Relaxed surfaces of C3Hf4Zn2 (R-3m)

Miller indices refer to the conventional cell with roughly a = 3.3 Å, c = 41.2 Å. A slab's termination, or an adsorbate's site, needn't be the most stable one. Unless it was free, the lattice is the bulk crystal's, which may come from another functional.

A (0001) slab (3 C, 4 Hf and 2 Zn atoms), relaxed in RPBE:
9
Lattice="3.3101 0 0 -1.6551 2.8666 0 0 0 27.4503" pbc="T T F"
Zn 0 0 7.614
Hf 0 1.911 9.797
C 1.655 0.956 10.965
Hf 0 0 12.422
C 0 1.911 13.725
Hf 1.655 0.956 15.028
C 0 0 16.486
Hf 0 1.911 17.653
Zn 1.655 0.956 19.836

A (0001) slab with H added as an adsorbate (9 C, 1 H, 12 Hf and 6 Zn atoms), relaxed in RPBE with the first 21 atoms held:
28
Lattice="0 5.7333 0 -4.9652 2.8666 0 0 0 27.4503" pbc="T T F"
Zn 0 0 6.364
Zn -1.655 2.867 6.364
Zn -3.31 5.733 6.364
Hf -3.31 1.911 8.547
Hf 0 1.911 8.547
Hf -1.655 4.778 8.547
C -1.655 0.956 9.715
C -3.31 3.822 9.715
C 0 3.822 9.715
Hf 0 0 11.172
Hf -1.655 2.867 11.172
Hf -3.31 5.733 11.172
C -3.31 1.911 12.475
C 0 1.911 12.475
C -1.655 4.778 12.475
Hf -1.655 0.956 13.778
Hf -3.31 3.822 13.778
Hf 0 3.822 13.778
C 0 0 15.236
C -1.655 2.867 15.236
C -3.31 5.733 15.236
Hf -4.952 4.775 16.349
Hf -3.322 1.919 16.422
Hf -1.668 4.781 16.434
Zn -1.622 1.733 18.625
Zn -3.716 3.539 18.734
Zn -3.962 6.129 18.754
H -3.705 4.827 19.969

A (0001) slab with H added as an adsorbate (9 C, 1 H, 12 Hf and 6 Zn atoms), relaxed in RPBE with the first 21 atoms held:
28
Lattice="0 5.7333 0 -4.9652 2.8666 0 0 0 27.4503" pbc="T T F"
Zn 0 0 6.364
Zn -1.655 2.867 6.364
Zn -3.31 5.733 6.364
Hf -3.31 1.911 8.547
Hf 0 1.911 8.547
Hf -1.655 4.778 8.547
C -1.655 0.956 9.715
C -3.31 3.822 9.715
C 0 3.822 9.715
Hf 0 0 11.172
Hf -1.655 2.867 11.172
Hf -3.31 5.733 11.172
C -3.31 1.911 12.475
C 0 1.911 12.475
C -1.655 4.778 12.475
Hf -1.655 0.956 13.778
Hf -3.31 3.822 13.778
Hf 0 3.822 13.778
C 0 0 15.236
C -1.655 2.867 15.236
C -3.31 5.733 15.236
Hf 0 1.911 16.383
Hf -1.655 4.777 16.383
Hf -3.31 1.911 16.467
Zn -1.491 0.861 18.581
H -3.31 1.911 18.612
Zn -0.159 3.73 18.583
Zn -3.309 4.006 18.583

A (0001) slab (9 C, 12 Hf and 6 Zn atoms), relaxed in RPBE with the first 21 atoms held:
27
Lattice="0 5.7333 0 -4.9652 2.8666 0 0 0 27.4503" pbc="T T F"
Zn 0 0 6.364
Zn -1.655 2.867 6.364
Zn -3.31 5.733 6.364
Hf -3.31 1.911 8.547
Hf 0 1.911 8.547
Hf -1.655 4.778 8.547
C -1.655 0.956 9.715
C -3.31 3.822 9.715
C 0 3.822 9.715
Hf 0 0 11.172
Hf -1.655 2.867 11.172
Hf -3.31 5.733 11.172
C -3.31 1.911 12.475
C 0 1.911 12.475
C -1.655 4.778 12.475
Hf -1.655 0.956 13.778
Hf -3.31 3.822 13.778
Hf 0 3.822 13.778
C 0 0 15.236
C -1.655 2.867 15.236
C -3.31 5.733 15.236
Hf -0.001 1.911 16.397
Hf -1.655 4.779 16.432
Hf -3.312 7.643 16.397
Zn -1.671 1.747 18.698
Zn -4.014 3.423 18.703
Zn -4.29 6.292 18.699

A (0001) slab with N added as an adsorbate (9 C, 12 Hf, 1 N and 6 Zn atoms), relaxed in RPBE with the first 21 atoms held:
28
Lattice="0 5.7333 0 -4.9652 2.8666 0 0 0 27.4503" pbc="T T F"
Zn 0 0 6.364
Zn -1.655 2.867 6.364
Zn -3.31 5.733 6.364
Hf -3.31 1.911 8.547
Hf 0 1.911 8.547
Hf -1.655 4.778 8.547
C -1.655 0.956 9.715
C -3.31 3.822 9.715
C 0 3.822 9.715
Hf 0 0 11.172
Hf -1.655 2.867 11.172
Hf -3.31 5.733 11.172
C -3.31 1.911 12.475
C 0 1.911 12.475
C -1.655 4.778 12.475
Hf -1.655 0.956 13.778
Hf -3.31 3.822 13.778
Hf 0 3.822 13.778
C 0 0 15.236
C -1.655 2.867 15.236
C -3.31 5.733 15.236
Hf 0 1.911 16.369
Hf -1.655 4.778 16.369
Hf -3.31 1.911 16.474
Zn -1.562 0.902 18.642
N -3.31 1.911 18.569
Zn -0.093 3.769 18.642
Zn -3.31 3.93 18.642

A (0001) slab (9 C, 12 Hf and 6 Zn atoms), relaxed in RPBE with the first 21 atoms held:
27
Lattice="0 5.7333 0 -4.9652 2.8666 0 0 0 27.4503" pbc="T T F"
Zn 0 0 6.364
Zn -1.655 2.867 6.364
Zn -3.31 5.733 6.364
Hf -3.31 1.911 8.547
Hf 0 1.911 8.547
Hf -1.655 4.778 8.547
C -1.655 0.956 9.715
C -3.31 3.822 9.715
C 0 3.822 9.715
Hf 0 0 11.172
Hf -1.655 2.867 11.172
Hf -3.31 5.733 11.172
C -3.31 1.911 12.475
C 0 1.911 12.475
C -1.655 4.778 12.475
Hf -1.655 0.956 13.778
Hf -3.31 3.822 13.778
Hf 0 3.822 13.778
C 0 0 15.236
C -1.655 2.867 15.236
C -3.31 5.733 15.236
Hf -3.31 1.911 16.412
Hf 0 1.911 16.401
Hf -1.655 4.778 16.401
Zn -1.567 0.905 18.596
Zn -0.088 3.772 18.596
Zn -3.31 3.923 18.596
